Relaxed structures from a DFT study of CH4 adsorbed on Ni/Si-terminated NiSi(010) (axes b < a < c)

They can include metastable forms and reference structures, such as a clean host or a free molecule. Learned potentials proposed many of the starting structures, and made any amorphous part.

A slab (CH4Ni40Si40), relaxed in rev-vdW-DF2 with the first 32 atoms held:
85
Lattice="11.2008 0 0 -5.6004 10.3126 0 0 0 25" pbc="T T F"
Ni 1.742 0.04 6
Ni 7.342 0.04 6
Si -0.473 0.931 6
Si 5.128 0.931 6
Ni 1.058 2.618 6
Ni 6.659 2.618 6
Si 3.273 3.509 6
Si 8.873 3.509 6
Ni 1.742 5.196 6
Ni 7.343 5.196 6
Si -0.473 6.087 6
Si 5.128 6.087 6
Ni 1.058 7.774 6
Ni 6.659 7.774 6
Si -2.328 8.666 6
Si 3.273 8.666 6
Si 2.328 1.647 7.682
Si 7.928 1.647 7.682
Ni -1.058 2.538 7.682
Ni 4.542 2.538 7.682
Si 0.473 4.225 7.682
Si 6.073 4.225 7.682
Ni -1.742 5.117 7.682
Ni 3.858 5.117 7.682
Si -3.273 6.803 7.682
Si 2.328 6.803 7.682
Ni -1.058 7.695 7.682
Ni 4.542 7.695 7.682
Si 0.473 9.382 7.682
Si 6.073 9.382 7.682
Ni -1.742 10.273 7.682
Ni 3.858 10.273 7.682
Si -0.461 0.939 9.349
Si -0.461 6.096 9.349
Si -2.335 8.672 9.35
Ni 1.746 0.049 9.356
Ni 7.347 0.05 9.357
Si 5.138 0.942 9.35
Ni 1.059 2.631 9.357
Ni 6.658 2.631 9.359
Si 3.268 3.516 9.354
Si 8.865 3.517 9.351
Ni 1.747 5.205 9.358
Ni 7.345 5.205 9.359
Si 5.138 6.095 9.351
Ni 1.058 7.788 9.357
Ni 6.658 7.787 9.357
Si 3.265 8.673 9.35
Si 2.332 1.64 11.043
Si 7.937 1.643 11.043
Ni -1.075 2.545 11.022
Ni 4.524 2.545 11.034
Si 0.463 4.221 11.039
Si 6.066 4.218 11.044
Ni -1.724 5.128 11.022
Ni 3.877 5.128 11.029
Si -3.264 6.803 11.042
Si 2.335 6.801 11.043
Ni -1.076 7.703 11.025
Ni 4.526 7.703 11.025
Si 0.466 9.376 11.039
Si 6.066 9.377 11.04
Ni -1.725 10.282 11.021
Ni 3.877 10.282 11.024
Ni 1.737 0.072 12.583
Ni 7.341 0.071 12.581
Ni 1.054 2.652 12.581
Ni 6.666 2.651 12.585
Ni 1.734 5.231 12.581
Ni 7.343 5.231 12.578
Ni 1.06 7.81 12.583
Ni 6.665 7.813 12.583
Si -0.397 0.914 12.665
Si 5.209 0.91 12.658
Si 3.18 3.492 12.661
Si 8.799 3.492 12.667
Si -0.397 6.074 12.663
Si 5.212 6.079 12.659
Si 3.194 8.646 12.67
Si -2.404 8.65 12.67
H 6.314 3.113 15.437
H 5.028 4.319 15.75
H 4.677 2.569 15.921
C 5.438 3.348 16.057
H 5.737 3.391 17.111

A slab (CH4Ni40Si40), relaxed in rev-vdW-DF2 with the first 32 atoms held:
85
Lattice="11.2008 0 0 -5.6004 10.3126 0 0 0 25" pbc="T T F"
Ni 1.742 0.04 6
Ni 7.342 0.04 6
Si -0.473 0.931 6
Si 5.128 0.931 6
Ni 1.058 2.618 6
Ni 6.659 2.618 6
Si 3.273 3.509 6
Si 8.873 3.509 6
Ni 1.742 5.196 6
Ni 7.343 5.196 6
Si -0.473 6.087 6
Si 5.128 6.087 6
Ni 1.058 7.774 6
Ni 6.659 7.774 6
Si -2.328 8.666 6
Si 3.273 8.666 6
Si 2.328 1.647 7.682
Si 7.928 1.647 7.682
Ni -1.058 2.538 7.682
Ni 4.542 2.538 7.682
Si 0.473 4.225 7.682
Si 6.073 4.225 7.682
Ni -1.742 5.117 7.682
Ni 3.858 5.117 7.682
Si -3.273 6.803 7.682
Si 2.328 6.803 7.682
Ni -1.058 7.695 7.682
Ni 4.542 7.695 7.682
Si 0.473 9.382 7.682
Si 6.073 9.382 7.682
Ni -1.742 10.273 7.682
Ni 3.858 10.273 7.682
Si -0.461 0.94 9.349
Si 8.865 3.517 9.35
Si -0.461 6.095 9.349
Si 5.139 6.096 9.349
Ni 1.747 0.049 9.358
Ni 7.346 0.049 9.356
Si 5.137 0.94 9.352
Ni 1.059 2.631 9.359
Ni 6.658 2.631 9.358
Si 3.267 3.516 9.352
Ni 1.747 5.205 9.356
Ni 7.346 5.206 9.357
Ni 1.058 7.787 9.356
Ni 6.659 7.788 9.357
Si -2.334 8.675 9.351
Si 3.265 8.672 9.35
Si 2.335 1.64 11.046
Si 7.937 1.643 11.042
Ni -1.075 2.547 11.022
Ni 4.525 2.546 11.03
Si 0.464 4.224 11.039
Si 6.066 4.221 11.041
Ni -1.724 5.127 11.024
Ni 3.876 5.128 11.024
Si -3.266 6.799 11.042
Si 2.334 6.801 11.043
Ni -1.074 7.702 11.022
Ni 4.525 7.701 11.025
Si 0.469 9.375 11.04
Si 6.064 9.377 11.04
Ni -1.722 10.282 11.032
Ni 3.876 10.282 11.022
Ni 1.734 0.069 12.583
Ni 7.345 0.071 12.581
Ni 1.056 2.655 12.577
Ni 6.665 2.655 12.582
Ni 1.735 5.232 12.582
Ni 7.34 5.229 12.582
Ni 1.062 7.81 12.584
Ni 6.661 7.809 12.582
Si -0.399 0.917 12.662
Si 5.218 0.916 12.658
Si 3.188 3.497 12.663
Si 8.796 3.492 12.667
Si -0.397 6.075 12.665
Si 5.207 6.072 12.663
Si -2.408 8.643 12.664
Si 3.196 8.646 12.67
H 2.128 0.34 15.498
H 3.83 0.827 15.775
H 2.522 2.049 15.857
C 2.788 1.006 16.07
H 2.669 0.804 17.142

A slab (CH4Ni40Si40), relaxed in rev-vdW-DF2 with the first 32 atoms held:
85
Lattice="11.2008 0 0 -5.6004 10.3126 0 0 0 25" pbc="T T F"
Ni 1.742 0.04 6
Ni 7.342 0.04 6
Si -0.473 0.931 6
Si 5.128 0.931 6
Ni 1.058 2.618 6
Ni 6.659 2.618 6
Si 3.273 3.509 6
Si 8.873 3.509 6
Ni 1.742 5.196 6
Ni 7.343 5.196 6
Si -0.473 6.087 6
Si 5.128 6.087 6
Ni 1.058 7.774 6
Ni 6.659 7.774 6
Si -2.328 8.666 6
Si 3.273 8.666 6
Si 2.328 1.647 7.682
Si 7.928 1.647 7.682
Ni -1.058 2.538 7.682
Ni 4.542 2.538 7.682
Si 0.473 4.225 7.682
Si 6.073 4.225 7.682
Ni -1.742 5.117 7.682
Ni 3.858 5.117 7.682
Si -3.273 6.803 7.682
Si 2.328 6.803 7.682
Ni -1.058 7.695 7.682
Ni 4.542 7.695 7.682
Si 0.473 9.382 7.682
Si 6.073 9.382 7.682
Ni -1.742 10.273 7.682
Ni 3.858 10.273 7.682
Si 5.14 0.94 9.349
Si 3.265 3.516 9.35
Si -0.461 6.095 9.349
Ni 1.745 0.049 9.359
Ni 7.348 0.049 9.358
Si -0.462 0.939 9.351
Ni 1.058 2.631 9.357
Ni 6.659 2.631 9.357
Si 8.866 3.517 9.35
Ni 1.746 5.205 9.356
Ni 7.347 5.206 9.357
Si 5.138 6.098 9.35
Ni 1.059 7.787 9.357
Ni 6.658 7.788 9.359
Si -2.336 8.673 9.351
Si 3.268 8.673 9.354
Si 2.336 1.647 11.041
Si 7.935 1.645 11.043
Ni -1.075 2.547 11.025
Ni 4.525 2.547 11.025
Si 0.466 4.221 11.04
Si 6.067 4.219 11.039
Ni -1.723 5.126 11.024
Ni 3.876 5.126 11.021
Si -3.263 6.799 11.043
Si 2.332 6.797 11.043
Ni -1.074 7.701 11.022
Ni 4.524 7.702 11.034
Si 0.464 9.377 11.039
Si 6.066 9.375 11.044
Ni -1.724 10.284 11.022
Ni 3.877 10.284 11.03
Ni 1.744 0.074 12.577
Ni 7.335 0.075 12.581
Ni 1.065 2.657 12.583
Ni 6.661 2.654 12.584
Ni 1.738 5.229 12.584
Ni 7.341 5.228 12.581
Ni 1.055 7.809 12.581
Ni 6.667 7.807 12.584
Si -0.388 0.923 12.659
Si 5.204 0.918 12.663
Si 3.197 3.494 12.67
Si 8.794 3.49 12.67
Si -0.397 6.07 12.665
Si 5.21 6.067 12.658
Si -2.401 8.649 12.666
Si 3.181 8.648 12.662
H 6.332 8.324 15.421
H 4.967 9.438 15.736
H 4.752 7.672 15.958
C 5.455 8.509 16.056
H 5.775 8.602 17.101

A slab (CH4Ni40Si40), relaxed in rev-vdW-DF2 with the first 32 atoms held:
85
Lattice="11.2008 0 0 -5.6004 10.3126 0 0 0 25" pbc="T T F"
Ni 1.742 0.04 6
Ni 7.342 0.04 6
Si -0.473 0.931 6
Si 5.128 0.931 6
Ni 1.058 2.618 6
Ni 6.659 2.618 6
Si 3.273 3.509 6
Si 8.873 3.509 6
Ni 1.742 5.196 6
Ni 7.343 5.196 6
Si -0.473 6.087 6
Si 5.128 6.087 6
Ni 1.058 7.774 6
Ni 6.659 7.774 6
Si -2.328 8.666 6
Si 3.273 8.666 6
Si 2.328 1.647 7.682
Si 7.928 1.647 7.682
Ni -1.058 2.538 7.682
Ni 4.542 2.538 7.682
Si 0.473 4.225 7.682
Si 6.073 4.225 7.682
Ni -1.742 5.117 7.682
Ni 3.858 5.117 7.682
Si -3.273 6.803 7.682
Si 2.328 6.803 7.682
Ni -1.058 7.695 7.682
Ni 4.542 7.695 7.682
Si 0.473 9.382 7.682
Si 6.073 9.382 7.682
Ni -1.742 10.273 7.682
Ni 3.858 10.273 7.682
Si -0.461 0.94 9.349
Si 5.139 6.095 9.349
Ni 1.747 0.049 9.357
Ni 7.345 0.049 9.359
Si 5.138 0.939 9.351
Ni 1.058 2.631 9.357
Ni 6.658 2.631 9.357
Si 3.265 3.517 9.35
Si 8.866 3.516 9.35
Ni 1.746 5.206 9.357
Ni 7.347 5.205 9.356
Si -0.462 6.098 9.35
Ni 1.058 7.788 9.358
Ni 6.659 7.787 9.357
Si -2.333 8.673 9.353
Si 3.265 8.673 9.35
Si 2.335 1.644 11.044
Si 7.937 1.646 11.041
Ni -1.075 2.546 11.025
Ni 4.525 2.547 11.025
Si 0.466 4.22 11.039
Si 6.066 4.221 11.04
Ni -1.725 5.126 11.022
Ni 3.877 5.126 11.024
Si -3.269 6.798 11.043
Si 2.337 6.799 11.043
Ni -1.077 7.701 11.033
Ni 4.526 7.701 11.022
Si 0.465 9.374 11.044
Si 6.065 9.377 11.039
Ni -1.724 10.284 11.029
Ni 3.877 10.284 11.022
Ni 1.735 0.074 12.581
Ni 7.343 0.074 12.576
Ni 1.06 2.654 12.583
Ni 6.664 2.656 12.583
Ni 1.74 5.228 12.581
Ni 7.338 5.229 12.583
Ni 1.066 7.806 12.584
Ni 6.655 7.809 12.582
Si -0.396 0.917 12.662
Si 5.211 0.921 12.658
Si 3.193 3.49 12.669
Si 8.796 3.494 12.67
Si -0.392 6.067 12.659
Si 5.204 6.071 12.664
Si -2.418 8.648 12.664
Si 3.198 8.648 12.666
H 0.68 7.981 15.487
H -0.91 8.771 15.732
H 0.6 9.717 15.921
C 0.133 8.735 16.071
H 0.165 8.467 17.134

A slab (CH4Ni40Si40), relaxed in rev-vdW-DF2 with the first 32 atoms held:
85
Lattice="11.2008 0 0 -5.6004 10.3126 0 0 0 25" pbc="T T F"
Ni 1.742 0.04 6
Ni 7.342 0.04 6
Si -0.473 0.931 6
Si 5.128 0.931 6
Ni 1.058 2.618 6
Ni 6.659 2.618 6
Si 3.273 3.509 6
Si 8.873 3.509 6
Ni 1.742 5.196 6
Ni 7.343 5.196 6
Si -0.473 6.087 6
Si 5.128 6.087 6
Ni 1.058 7.774 6
Ni 6.659 7.774 6
Si -2.328 8.666 6
Si 3.273 8.666 6
Si 2.328 1.647 7.682
Si 7.928 1.647 7.682
Ni -1.058 2.538 7.682
Ni 4.542 2.538 7.682
Si 0.473 4.225 7.682
Si 6.073 4.225 7.682
Ni -1.742 5.117 7.682
Ni 3.858 5.117 7.682
Si -3.273 6.803 7.682
Si 2.328 6.803 7.682
Ni -1.058 7.695 7.682
Ni 4.542 7.695 7.682
Si 0.473 9.382 7.682
Si 6.073 9.382 7.682
Ni -1.742 10.273 7.682
Ni 3.858 10.273 7.682
Si -0.461 0.94 9.349
Si 8.866 3.516 9.35
Si 5.139 6.095 9.349
Ni 1.747 0.049 9.358
Ni 7.345 0.049 9.359
Si 5.138 0.939 9.351
Ni 1.058 2.631 9.357
Ni 6.658 2.631 9.357
Si 3.265 3.517 9.35
Ni 1.746 5.206 9.357
Ni 7.347 5.205 9.356
Si -0.462 6.098 9.35
Ni 1.058 7.788 9.359
Ni 6.659 7.787 9.357
Si -2.333 8.673 9.354
Si 3.265 8.673 9.351
Si 2.335 1.645 11.043
Si 7.936 1.647 11.042
Ni -1.075 2.547 11.025
Ni 4.526 2.547 11.025
Si 0.467 4.219 11.039
Si 6.066 4.221 11.04
Ni -1.724 5.126 11.021
Ni 3.877 5.125 11.024
Si -3.269 6.796 11.042
Si 2.337 6.799 11.043
Ni -1.077 7.702 11.034
Ni 4.525 7.701 11.023
Si 0.465 9.375 11.044
Si 6.063 9.378 11.039
Ni -1.723 10.285 11.03
Ni 3.876 10.284 11.022
Ni 1.734 0.075 12.58
Ni 7.343 0.074 12.578
Ni 1.06 2.654 12.584
Ni 6.665 2.657 12.584
Ni 1.741 5.227 12.581
Ni 7.338 5.228 12.584
Ni 1.066 7.807 12.583
Ni 6.654 7.808 12.58
Si -0.397 0.918 12.663
Si 5.212 0.923 12.659
Si 3.194 3.49 12.67
Si 8.797 3.494 12.671
Si -0.391 6.066 12.659
Si 5.203 6.069 12.665
Si -2.422 8.649 12.659
Si 3.198 8.648 12.667
H 0.599 8.383 15.444
H -0.862 9.376 15.733
H -0.926 7.6 15.965
C -0.299 8.495 16.066
H -0.005 8.622 17.115
